Relaxed surfaces of Zn4Si3Be3O13 (P-43n)

Miller indices refer to the conventional cell with roughly a = 8.0 Å. A slab's termination, or an adsorbate's site, needn't be the most stable one. Unless it was free, the lattice is the bulk crystal's, which may come from another functional.

A (110) slab (12 Be, 52 O, 12 Si and 16 Zn atoms), relaxed in r2SCAN:
92
Lattice="7.9225 0 0 0 11.2041 0 0 0 25.146" pbc="T T F"
O 4.74 3.953 6.774
O 0.982 1.42 6.941
Zn 5.579 2.304 6.92
O 4.491 0.767 7.039
Zn 2.789 1.465 7.175
Si 4.026 4.19 8.176
O 3.262 5.66 8.192
Si 0.117 1.392 8.283
O 6.885 2.549 8.345
O 2.852 3.085 8.429
O 2.863 8.209 8.435
O 6.866 8.627 8.444
O 7.186 11.202 8.364
Be 3.828 7.063 8.547
Be 7.76 9.822 8.634
Zn 5.194 11.182 8.63
Zn 1.547 5.653 8.982
O 5.043 4.148 9.476
O 5.002 7.08 9.55
O 1.066 1.523 9.62
O 1.06 9.806 9.598
Be 5.984 2.814 9.706
Si 5.937 8.414 9.721
Si 1.991 8.481 9.743
Be 2.008 2.838 9.765
O 5.007 9.749 9.926
O 5.074 1.498 9.963
O 1.067 4.157 9.985
O 1.04 7.157 9.981
Zn 5.141 5.558 10.843
Zn 1.193 0.085 10.951
O 3.154 0.055 11.07
O 2.938 2.69 11.091
O 6.866 3.003 11.073
O 7.091 5.635 11.094
O 6.809 8.242 11.1
O 2.889 8.636 11.101
Si 3.992 1.45 11.162
Si 7.907 4.236 11.202
Be 7.887 7.051 11.194
Be 3.963 9.851 11.153
O 3.965 5.634 12.536
O 0.004 0.032 12.61
O 4.783 1.543 12.583
Zn 6.749 1.707 12.576
Zn 2.788 3.967 12.591
O 0.817 4.142 12.591
O 0.822 7.145 12.563
Zn 2.787 7.309 12.57
Zn 6.749 9.569 12.555
O 4.778 9.744 12.555
Si 3.946 9.838 13.944
Be 3.926 1.449 13.952
O 2.848 2.64 14.046
O 6.85 3.034 14.045
Be 0.001 4.249 13.993
Si 0.031 7.052 13.984
O 3.129 0.033 14.052
O 7.115 5.657 14.076
O 6.899 8.292 14.055
O 2.905 8.605 14.073
Zn 5.154 5.687 14.195
Zn 1.179 11.16 14.303
O 5.002 1.555 15.165
O 1.046 4.147 15.22
O 1.113 7.1 15.183
O 5.028 9.759 15.161
Si 1.976 2.812 15.425
Si 5.953 2.879 15.403
Be 2.022 8.416 15.44
Be 5.969 8.44 15.381
O 5.021 4.204 15.548
O 5.027 7.125 15.526
O 1.041 1.478 15.596
O 1.082 9.75 15.67
Zn 5.508 0.051 16.164
Be 3.799 4.22 16.512
Zn 1.232 5.58 16.516
Be 7.789 1.461 16.6
O 6.824 2.607 16.711
O 2.905 3.025 16.702
O 6.813 8.687 16.717
O 3.225 5.6 16.782
O 2.924 8.151 16.801
Si 4.078 6.994 16.863
O 7.223 0.058 16.954
Si 0.065 9.792 16.97
Zn 6.751 7.067 17.971
O 0.529 6.369 18.107
O 4.943 7.022 18.205
Zn 1.617 7.906 18.226
O 0.779 9.555 18.372

A (110) slab (12 Be, 52 O, 12 Si and 16 Zn atoms), relaxed in r2SCAN with the first 44 atoms held:
92
Lattice="7.9225 0 0 0 11.2041 0 0 0 23.7445" pbc="T T F"
O 3.138 -0.001 9.676
O 2.903 2.636 9.7
O 6.864 2.966 9.7
O 7.1 5.603 9.676
O 6.866 8.237 9.701
O 2.904 8.569 9.701
Si 3.961 1.401 9.771
Si 0 4.202 9.771
Be 0 7.003 9.771
Be 3.961 9.804 9.771
O 0 0 11.172
O 4.784 1.495 11.173
Zn 6.752 1.655 11.172
Zn 2.791 3.947 11.172
O 0.823 4.107 11.173
O 3.961 5.602 11.172
O 0.823 7.098 11.171
Zn 2.791 7.257 11.172
Zn 6.752 9.549 11.172
O 4.784 9.709 11.171
Be 3.961 1.401 12.572
O 2.904 2.635 12.642
O 6.866 2.967 12.642
Be 0 4.202 12.572
Si 0 7.003 12.572
O 6.864 8.238 12.643
O 2.903 8.568 12.643
Si 3.961 9.804 12.572
O 3.138 0.001 12.667
O 7.1 5.601 12.667
Zn 1.17 0 12.826
Zn 5.131 5.602 12.826
O 5.018 1.471 13.806
O 1.057 4.131 13.806
O 1.058 7.074 13.807
O 5.019 9.732 13.807
Si 1.981 2.801 13.973
Si 5.942 2.801 13.973
Be 1.981 8.403 13.973
Be 5.942 8.403 13.973
O 1.057 1.471 14.139
O 5.018 4.131 14.139
O 5.019 7.074 14.138
O 1.058 9.732 14.138
O 7.291 0.027 6.733
O 3.33 5.575 6.733
Si 0.014 1.524 6.989
O 6.791 2.61 6.976
O 2.83 2.992 6.976
Si 3.976 4.078 6.989
O 2.908 8.112 7.028
O 6.87 8.694 7.028
Be 3.897 6.991 7.159
Be 7.858 9.815 7.159
Zn 1.565 5.615 7.551
Zn 5.526 11.192 7.551
O 5.087 7.027 8.128
O 1.126 9.779 8.128
O 1.048 1.457 8.218
O 5.009 4.145 8.218
Si 2.031 8.432 8.332
Si 5.992 8.374 8.332
Be 2.015 2.77 8.358
Be 5.977 2.832 8.358
O 5.026 1.499 8.528
O 1.065 4.103 8.528
O 1.046 7.123 8.529
O 5.007 9.684 8.529
Zn 5.16 5.608 9.621
Zn 1.199 11.198 9.621
Zn 5.225 0.01 15.169
Zn 1.264 5.592 15.169
O 6.866 2.636 15.292
O 2.905 2.966 15.292
O 2.901 8.194 15.283
O 6.862 8.612 15.283
O 7.157 0.012 15.382
O 3.195 5.59 15.382
Be 0.012 1.432 15.52
Be 3.973 4.17 15.52
Si 4.007 7.007 15.467
Si 0.046 9.8 15.467
O 3.824 0.017 16.441
O 7.785 5.585 16.441
Zn 2.636 1.445 16.529
Zn 6.597 4.157 16.529
Zn 6.69 7.087 16.468
Zn 2.729 9.719 16.468
O 0.855 1.666 16.82
O 4.816 3.936 16.82
O 4.857 7.206 16.802
O 0.896 9.6 16.802

A (211) slab (24 Be, 104 O, 24 Si and 32 Zn atoms), relaxed in r2SCAN with the first 72 atoms held:
184
Lattice="11.2041 0 0 0 13.7221 0 0 0 27.7424" pbc="T T F"
O 4.13 5.05 11.26
O 7.073 5.048 11.26
O 4.131 11.909 11.26
O 7.074 11.911 11.26
O 2.967 0.476 11.905
O 8.238 0.474 11.904
O 0 2.287 11.918
Zn 0 4.314 11.918
Be 2.801 5.718 11.918
Si 8.403 5.718 11.918
O 2.966 7.335 11.904
O 8.237 7.337 11.905
O 0 9.148 11.918
Zn 0 11.175 11.918
Si 2.801 12.579 11.918
Be 8.403 12.579 11.918
O 5.601 0.591 12.11
O 5.603 7.452 12.11
O 4.107 2.761 12.591
O 7.098 2.763 12.589
O 4.107 9.624 12.589
O 7.098 9.622 12.591
Be 4.202 1.144 12.727
Si 7.003 1.144 12.727
Si 4.202 8.005 12.727
Be 7.003 8.005 12.727
O 2.636 5.165 13.439
O 8.569 5.165 13.44
O 2.635 12.026 13.44
O 8.568 12.026 13.439
O -0.001 5.32 13.617
O 0.001 12.181 13.617
Zn 0 1.612 13.829
Zn 0 8.473 13.829
Zn 3.947 3.899 14.197
Zn 7.257 3.899 14.197
Zn 3.947 10.76 14.197
Zn 7.257 10.76 14.197
O 4.131 0.746 14.302
O 7.074 0.746 14.304
Si 1.401 5.718 14.344
Be 9.804 5.718 14.344
O 4.13 7.607 14.304
O 7.073 7.607 14.302
Be 1.401 12.579 14.344
Si 9.804 12.579 14.344
O 1.471 0.474 14.494
O 9.732 0.476 14.495
O 1.472 7.337 14.495
O 9.733 7.335 14.494
O 2.635 2.763 15.139
O 8.568 2.761 15.138
O 2.636 9.622 15.138
O 8.569 9.624 15.139
Si 2.801 1.144 15.152
Be 8.403 1.144 15.152
O 5.602 4.574 15.152
Zn 5.602 6.601 15.152
Be 2.801 8.005 15.152
Si 8.403 8.005 15.152
O 5.602 11.435 15.152
Zn 5.602 13.462 15.152
O 0.001 2.878 15.344
O -0.001 9.739 15.344
O 1.495 5.048 15.825
O 9.709 5.05 15.824
O 1.495 11.911 15.824
O 9.709 11.909 15.825
Be 1.401 3.431 15.961
Si 9.804 3.431 15.961
Si 1.401 10.292 15.961
Be 9.804 10.292 15.961
O 2.733 0.521 6.872
O 8.471 7.382 6.872
O 0.017 0.858 7.116
O 11.187 7.719 7.116
Si 1.494 1.067 7.698
Si 9.71 7.928 7.698
O 6.95 3.016 7.832
Zn 0.017 3.696 7.783
O 4.254 9.877 7.832
Zn 11.187 10.557 7.783
O 1.639 2.727 7.896
O 9.604 2.724 7.911
O 1.6 9.585 7.911
O 9.566 9.589 7.896
Be 10.073 1.239 7.993
Zn 7.359 6.431 8.008
Be 1.131 8.1 7.993
Zn 3.845 13.292 8.008
Si 8.273 3.423 8.614
O 2.586 5.023 8.641
O 8.572 5.019 8.623
Si 2.931 10.284 8.614
O 2.632 11.88 8.623
O 8.618 11.884 8.641
Zn 5.923 1.839 8.805
Be 2.581 3.533 8.821
Zn 5.281 8.7 8.805
Be 8.623 10.395 8.821
O 5.35 0.105 8.931
O 11.194 5.203 8.901
O 5.854 6.966 8.931
O 0.01 12.064 8.901
O 1.546 0.478 9.269
O 9.699 0.513 9.317
O 9.658 7.339 9.269
O 1.505 7.374 9.317
Si 1.437 5.75 9.47
Be 9.771 5.73 9.47
Be 1.433 12.591 9.47
Si 9.767 12.611 9.47
O 3 2.863 10.161
O 8.235 2.886 10.174
O 2.969 9.747 10.174
O 8.204 9.724 10.161
O 5.612 3.049 10.379
O 5.592 9.91 10.379
Zn 5.589 6.165 10.619
Zn 5.615 13.027 10.619
Zn 1.665 1.55 10.913
Zn 9.539 8.412 10.913
Zn 9.515 1.635 10.979
Zn 1.689 8.496 10.979
Si 4.221 3.434 11.106
Be 7.007 3.445 11.106
O 9.732 5.338 11.056
O 1.466 5.359 11.06
Be 4.197 10.306 11.106
Si 6.983 10.295 11.106
O 1.472 12.199 11.056
O 9.738 12.22 11.06
O 2.978 0.577 16.65
O 8.226 7.438 16.65
O 8.266 0.608 16.674
O 2.938 7.469 16.674
O 5.654 0.839 16.785
O 5.55 7.7 16.785
Zn 5.573 3.906 17.185
Zn 5.631 10.767 17.185
Be 4.235 1.185 17.483
Zn 1.692 6.118 17.482
Zn 9.518 6.171 17.455
Be 6.969 8.046 17.483
Zn 1.686 13.032 17.455
Zn 9.512 12.98 17.482
Si 7.035 1.136 17.61
O 1.436 3.081 17.576
O 9.734 3.068 17.566
Si 4.17 7.997 17.61
O 1.47 9.929 17.566
O 9.768 9.942 17.576
O 4.071 2.803 17.702
O 7.133 9.664 17.702
O 7.102 2.778 17.787
O 4.102 9.639 17.787
Zn 0.051 1.832 17.932
Zn 11.153 8.694 17.932
O 11.202 0.011 18.029
O 0.002 6.872 18.029
Be 8.364 3.563 18.146
Be 2.84 10.424 18.146
Si 2.757 3.326 18.54
Si 8.447 10.187 18.54
O 2.918 4.962 18.633
O 8.247 5.018 18.572
O 8.286 11.823 18.633
O 2.957 11.879 18.572
O 4.171 0.481 18.839
O 7.033 7.342 18.839
O 5.618 5.08 18.907
O 5.586 11.941 18.907
O 7.152 0.404 19.02
Be 4.2 5.767 19.022
O 4.052 7.265 19.02
Be 7.004 12.628 19.022
Si 7.027 5.822 19.376
Si 4.177 12.683 19.376
O 2.536 2.614 19.966
O 8.668 9.475 19.966
Zn 3.273 1.037 20.53
Zn 7.931 7.898 20.53
O 7.412 6.113 20.922
O 3.792 12.974 20.922

A (111) slab (18 Be, 78 O, 18 Si and 24 Zn atoms), relaxed in r2SCAN with the first 60 atoms held:
138
Lattice="11.2041 0 0 5.602 9.703 0 0 0 28.3986" pbc="T T F"
Zn 11.204 6.469 11.544
O 0 0 11.805
O 4.107 0.672 12.279
O 7.098 0.671 12.28
O 2.635 3.221 12.28
O 8.568 3.22 12.279
O 4.131 5.81 12.279
O 7.074 5.811 12.28
O 11.205 3.426 12.395
O 8.568 7.989 12.395
O 13.839 7.991 12.395
O 9.732 5.62 12.551
O 12.675 5.618 12.551
O 11.205 8.168 12.551
Si 9.804 4.043 12.948
Be 12.605 4.043 12.948
Be 8.403 6.469 12.948
Si 14.005 6.469 12.948
Si 9.804 8.894 12.948
Be 12.605 8.894 12.948
Zn 3.947 2.279 13.416
Zn 7.257 2.279 13.416
Zn 5.602 5.145 13.416
Zn 0 0 13.831
O 5.602 3.234 14.092
O 9.709 3.906 14.567
O 12.7 3.907 14.566
O 8.238 6.455 14.566
O 14.171 6.455 14.567
O 9.732 9.045 14.567
O 12.675 9.045 14.566
O 2.636 1.521 14.682
O 8.569 1.522 14.682
O 5.601 6.66 14.682
O 11.203 1.699 14.838
O 7.074 8.854 14.838
O 15.335 8.853 14.838
Be 2.801 0 15.235
Si 8.403 0 15.235
Si 1.401 2.426 15.235
Be 9.804 2.426 15.235
Be 4.202 7.277 15.235
Si 7.003 7.277 15.235
Zn 9.549 5.513 15.703
Zn 12.859 5.513 15.703
Zn 11.204 8.379 15.703
Zn 5.602 3.234 16.118
O 11.204 6.469 16.379
O 9.733 2.576 16.853
O 12.676 2.577 16.855
O 7.098 7.14 16.855
O 15.311 7.141 16.853
O 8.568 9.689 16.853
O 13.839 9.689 16.855
O 5.603 0.192 16.97
O 2.966 4.755 16.97
O 8.237 4.757 16.97
O 4.13 2.386 17.125
O 7.073 2.384 17.125
O 5.603 4.933 17.125
Zn 0 0 7.377
O 9.915 4.071 7.695
O 13.925 6.551 7.695
O 9.772 8.784 7.695
O 2.629 1.389 7.787
O 8.687 1.582 7.787
O 5.49 6.732 7.787
O 11.272 1.819 7.875
O 7.144 8.735 7.875
O 15.197 8.852 7.875
Si 9.838 2.583 8.27
Si 15.253 7.229 8.27
Si 8.522 9.595 8.27
Be 8.68 0.248 8.471
Be 1.477 2.061 8.471
Be 6.649 7.393 8.471
Zn 9.763 5.278 9.066
Zn 12.956 5.816 9.066
Zn 10.893 8.312 9.066
O 11.204 6.469 9.594
Zn 5.602 3.234 9.76
O 9.786 2.642 9.94
O 12.652 2.601 9.935
O 7.13 7.149 9.935
O 15.227 7.154 9.94
O 8.599 9.61 9.94
O 13.83 9.657 9.935
O 5.615 0.207 10.086
O 2.974 4.737 10.086
O 8.217 4.759 10.086
O 4.055 2.336 10.257
O 7.154 2.343 10.257
O 5.598 5.024 10.257
Be 4.163 0.765 10.675
Si 7.025 0.771 10.675
Si 2.757 3.233 10.675
Be 8.46 3.222 10.675
Be 4.183 5.716 10.675
Si 7.024 5.699 10.675
Zn 11.153 1.918 11.182
Zn 15.17 8.7 11.182
Zn 7.289 8.788 11.182
Be 7.007 0.813 17.532
Be 2.803 3.228 17.532
Be 6.997 5.662 17.532
Si 4.197 0.817 17.566
Si 8.398 3.226 17.566
Si 4.211 5.66 17.566
Zn 11.219 1.89 18.08
Zn 7.231 8.745 18.08
Zn 15.162 8.771 18.08
O 0 0 18.296
Zn 11.204 6.469 18.462
O 7.146 0.661 19.074
O 2.601 3.184 19.074
O 7.059 5.858 19.074
O 4.117 0.61 19.161
O 8.617 3.261 19.161
O 4.072 5.832 19.161
O 9.738 5.633 19.418
O 12.661 5.617 19.418
O 11.213 8.156 19.418
O 11.224 3.395 19.517
Be 9.839 4.082 19.544
Be 13.953 6.48 19.544
O 8.532 7.988 19.517
O 13.856 8.023 19.517
Be 9.82 8.844 19.544
Si 12.69 4.031 19.914
Si 8.35 6.401 19.914
Si 12.572 8.974 19.914
Zn 6.347 1.571 20.721
Zn 3.789 3.42 20.721
Zn 6.67 4.712 20.721
O 5.602 3.234 20.92
O 13.314 3.962 21.388
O 7.978 5.895 21.388
O 12.32 9.549 21.388
